Relaxed surfaces of Mn2P (Pnma)

Miller indices refer to the conventional cell with roughly a = 6.1 Å, b = 3.3 Å, c = 7.1 Å. A slab's termination, or an adsorbate's site, needn't be the most stable one. Unless it was free, the lattice is the bulk crystal's, which may come from another functional.

A (210) slab (40 Mn and 20 P atoms, net moment 114.1 μB), relaxed in r2SCAN:
60
Lattice="7.1111 0 0 0 9.0143 0 0 0 24.4775" pbc="T T F"
P 0.914 0.41 7.045
P 2.641 4.917 7.045
Mn 2.307 2.518 7.442
Mn 1.248 7.025 7.442
Mn 0.424 4.479 7.57
Mn 3.132 8.986 7.57
Mn 6.657 2.137 7.716
Mn 4.01 6.644 7.716
P 4.499 1.658 8.226
Mn 4.699 4.096 8.181
P 6.168 6.165 8.226
Mn 5.967 8.603 8.181
P 0.956 2.937 9.407
P 2.6 7.445 9.407
Mn 1.153 0.49 9.587
Mn 2.402 4.998 9.587
Mn 3.117 2.424 9.947
Mn 0.438 6.931 9.947
Mn 4.02 0.068 10.008
Mn 6.647 4.576 10.008
Mn 5.942 1.996 10.389
Mn 4.724 6.503 10.389
P 4.532 4.058 10.612
P 6.134 8.565 10.612
P 2.603 0.857 11.612
P 0.953 5.364 11.612
Mn 1.161 2.911 11.86
Mn 2.395 7.418 11.86
Mn 0.461 0.346 12.166
Mn 3.095 4.853 12.166
Mn 4.016 2.493 12.312
Mn 6.65 7 12.312
Mn 5.95 4.435 12.617
Mn 4.716 8.942 12.617
P 6.158 1.982 12.865
P 4.508 6.489 12.865
P 2.579 3.288 13.866
P 0.977 7.795 13.866
Mn 2.387 0.843 14.089
Mn 1.169 5.35 14.089
Mn 6.673 0.415 14.531
Mn 0.464 2.77 14.469
Mn 3.994 4.922 14.531
Mn 3.091 7.277 14.469
Mn 4.709 2.348 14.891
Mn 5.958 6.856 14.891
P 6.155 4.408 15.071
P 4.511 8.916 15.071
P 0.943 1.18 16.252
Mn 2.412 3.25 16.297
P 2.613 5.688 16.252
Mn 1.144 7.757 16.297
Mn 3.101 0.702 16.761
Mn 0.454 5.209 16.761
Mn 6.687 2.867 16.907
Mn 3.979 7.374 16.907
Mn 5.863 0.321 17.035
Mn 4.804 4.828 17.035
P 4.47 2.429 17.432
P 6.197 6.936 17.432

A (112) slab (40 Mn and 20 P atoms, net moment 112.9 μB), relaxed in r2SCAN:
60
Lattice="6.939 0 0 3.181 9.1975 0 0 0 24.4798" pbc="T T F"
Mn 5.501 3.792 7
P 4.062 2.015 7.114
P 3.169 9.08 7.228
Mn 2.726 6.814 7.539
Mn 1.769 1.486 7.566
Mn 5.12 7.925 7.691
Mn 7.116 5.94 7.768
Mn 7.693 8.823 7.835
P 4.735 5.691 8.041
P 7.546 3.531 8.139
Mn 2.984 4.01 8.105
Mn 6.146 1.714 8.293
P 2.589 0.149 9.413
Mn 3.922 1.984 9.431
P 8.434 7.159 9.511
Mn 3.37 8.833 9.706
Mn 5.647 4.092 9.838
Mn 8.18 4.939 9.94
Mn 3.523 6.074 9.976
Mn 6.037 6.961 10.091
Mn 1.372 2.22 10.248
P 3.263 3.864 10.502
P 5.94 1.696 10.556
Mn 7.784 9.047 10.598
P 4.168 7.508 11.625
Mn 2.325 0.144 11.666
P 6.861 5.323 11.737
Mn 8.737 6.968 11.998
Mn 4.066 2.229 12.163
Mn 6.593 3.126 12.188
Mn 1.937 4.222 12.292
Mn 4.464 5.119 12.317
Mn 6.732 0.38 12.482
P 1.669 2.024 12.743
Mn 6.205 7.203 12.814
P 7.542 9.037 12.855
P 2.59 5.651 13.924
Mn 3.927 7.498 13.882
P 5.267 3.483 13.978
Mn 7.157 5.127 14.232
Mn 2.492 0.387 14.389
Mn 5.006 1.274 14.504
Mn 7.288 2.409 14.54
Mn 2.883 3.256 14.642
Mn 8.341 7.712 14.774
P 0.096 0.188 14.969
Mn 4.607 5.364 15.049
P 5.941 7.198 15.066
Mn 2.383 5.634 16.186
P 7.923 3.816 16.341
P 3.794 1.656 16.439
Mn 5.545 3.338 16.375
Mn 4.017 7.722 16.644
Mn 1.413 1.407 16.711
Mn 6.59 8.62 16.789
Mn 5.804 0.534 16.94
Mn 6.76 5.861 16.914
P 8.541 7.465 17.252
P 4.467 5.332 17.366
Mn 3.028 3.556 17.48

A (101) slab (24 Mn and 12 P atoms, net moment 66.6 μB), relaxed in r2SCAN:
36
Lattice="3.3221 0 0 0 9.3638 0 0 0 27.0049" pbc="T T F"
P 0.831 7.155 7.11
Mn 2.492 8.978 7.273
Mn 0.831 4.787 7.645
Mn 2.492 2.557 7.722
P 0.831 1.01 8.351
Mn 2.492 6.533 8.553
Mn 0.831 8.279 9.28
P 2.492 4.392 9.351
Mn 0.831 2.9 9.758
Mn 2.492 0.754 10.255
Mn 0.831 5.707 10.606
P 2.492 7.6 10.639
P 0.831 1.779 11.749
Mn 2.492 3.646 11.754
Mn 0.831 8.63 12.138
Mn 2.492 6.452 12.575
P 0.831 4.974 13.013
Mn 2.492 1.095 13.145
Mn 0.831 2.868 13.86
P 2.492 8.354 13.992
Mn 0.831 6.875 14.43
Mn 2.492 4.697 14.867
Mn 0.831 0.317 15.251
P 2.492 2.184 15.256
P 0.831 5.727 16.366
Mn 2.492 7.621 16.399
Mn 0.831 3.209 16.75
Mn 2.492 1.064 17.247
Mn 2.492 5.048 17.725
P 0.831 8.935 17.654
Mn 0.831 6.794 18.452
P 2.492 2.953 18.654
Mn 0.831 1.406 19.283
Mn 2.492 8.541 19.36
Mn 0.831 4.349 19.732
P 2.492 6.172 19.895

A (001) slab (16 Mn and 8 P atoms, net moment 44.5 μB), relaxed in r2SCAN:
24
Lattice="3.3221 0 0 0 6.092 0 0 0 27.2841" pbc="T T F"
Mn 2.492 5.978 7.24
P 0.831 1.555 7.34
Mn 0.831 3.894 7.719
Mn 2.492 2.22 8.756
P 2.492 4.488 9.243
Mn 0.831 0.185 9.488
Mn 0.831 3.27 10.671
P 2.492 1.448 10.888
Mn 2.492 5.232 11.41
Mn 0.831 0.839 12.315
P 0.831 4.624 12.826
Mn 2.492 2.816 13.035
Mn 2.492 5.862 14.249
P 0.831 1.578 14.458
Mn 0.831 3.885 14.969
Mn 2.492 2.186 15.874
P 2.492 4.494 16.396
Mn 0.831 0.224 16.613
Mn 0.831 3.231 17.796
P 2.492 1.442 18.041
Mn 2.492 5.266 18.528
Mn 0.831 0.848 19.565
P 0.831 4.601 19.944
Mn 2.492 2.932 20.044
